Relaxed crystal structures

YVW2O8 (P2/c), relaxed in r2SCAN+U:
{"group": "P2/c", "cell": {"a": 5.218, "b": 5.652, "c": 10.764, "beta": 116.05}, "sites": [["Y", "2e", 0, 0.1721, 0.25], ["V", "2f", 0.5, 0.8328, 0.25], ["W", "4g", 0.2407, 0.3373, 0.9952], ["O", "4g", 0.1737, 0.4001, 0.6153], ["O", "4g", 0.251, 0.1131, 0.1227], ["O", "4g", 0.2861, 0.146, 0.8583], ["O", "4g", 0.3279, 0.3818, 0.4075]]}

V4O7 (P-1), relaxed in r2SCAN:
{"group": "P-1", "cell": {"a": 5.543, "b": 6.768, "c": 6.971, "alpha": 64.4, "beta": 70.29, "gamma": 75.18}, "sites": [["V", "2i", 0.1912, 0.0971, 0.2554], ["V", "2i", 0.1852, 0.0934, 0.7586], ["V", "2i", 0.2816, 0.6263, 0.5871], ["V", "2i", 0.2855, 0.6231, 0.0849], ["O", "2i", 0.0248, 0.1719, 0.0203], ["O", "2i", 0.083, 0.3871, 0.2572], ["O", "2i", 0.1736, 0.776, 0.2975], ["O", "2i", 0.204, 0.9459, 0.5649], ["O", "2i", 0.3534, 0.3322, 0.5921], ["O", "2i", 0.402, 0.5328, 0.8384], ["O", "2i", 0.4747, 0.8957, 0.8621]]}

VWO4 (Pbcn), relaxed in r2SCAN+U:
{"group": "Pbcn", "cell": {"a": 4.505, "b": 11.538, "c": 4.902}, "sites": [["V", "4c", 0, 0.0633, 0.25], ["W", "4c", 0, 0.322, 0.25], ["O", "8d", 0.232, 0.1918, 0.0752], ["O", "8d", 0.247, 0.0658, 0.5804]]}

VO (Pmmn), relaxed in r2SCAN+U:
{"group": "Pmmn", "origin": 2, "cell": {"a": 3.149, "b": 4.299, "c": 2.958}, "sites": [["V", "2a", 0.25, 0.25, 0.2146], ["O", "2b", 0.25, 0.75, 0.2818]]}

V6O13 (C2/m), relaxed in r2SCAN+U:
{"group": "C2/m", "cell": {"a": 11.919, "b": 3.662, "c": 10.144, "beta": 100.83}, "sites": [["V", "4i", 0.0868, 0, 0.6385], ["V", "4i", 0.1474, 0, 0.0019], ["V", "4i", 0.2125, 0, 0.364], ["O", "2a", 0, 0, 0], ["O", "4i", 0.0607, 0, 0.4069], ["O", "4i", 0.1135, 0, 0.8033], ["O", "4i", 0.1772, 0, 0.1987], ["O", "4i", 0.2482, 0, 0.591], ["O", "4i", 0.3196, 0, 0.9991], ["O", "4i", 0.3806, 0, 0.3852]]}

V3W2O12 (Pbcn), relaxed in r2SCAN+U:
{"group": "Pbcn", "cell": {"a": 12.837, "b": 9.159, "c": 9.223}, "sites": [["V", "4c", 0, 0.0274, 0.25], ["V", "8d", 0.1426, 0.3898, 0.6121], ["W", "8d", 0.1187, 0.2508, 0.9689], ["O", "8d", 0.0242, 0.3167, 0.561], ["O", "8d", 0.0692, 0.1373, 0.1325], ["O", "8d", 0.0846, 0.0816, 0.846], ["O", "8d", 0.1401, 0.421, 0.0828], ["O", "8d", 0.1615, 0.3499, 0.7955], ["O", "8d", 0.2449, 0.3161, 0.5077]]}
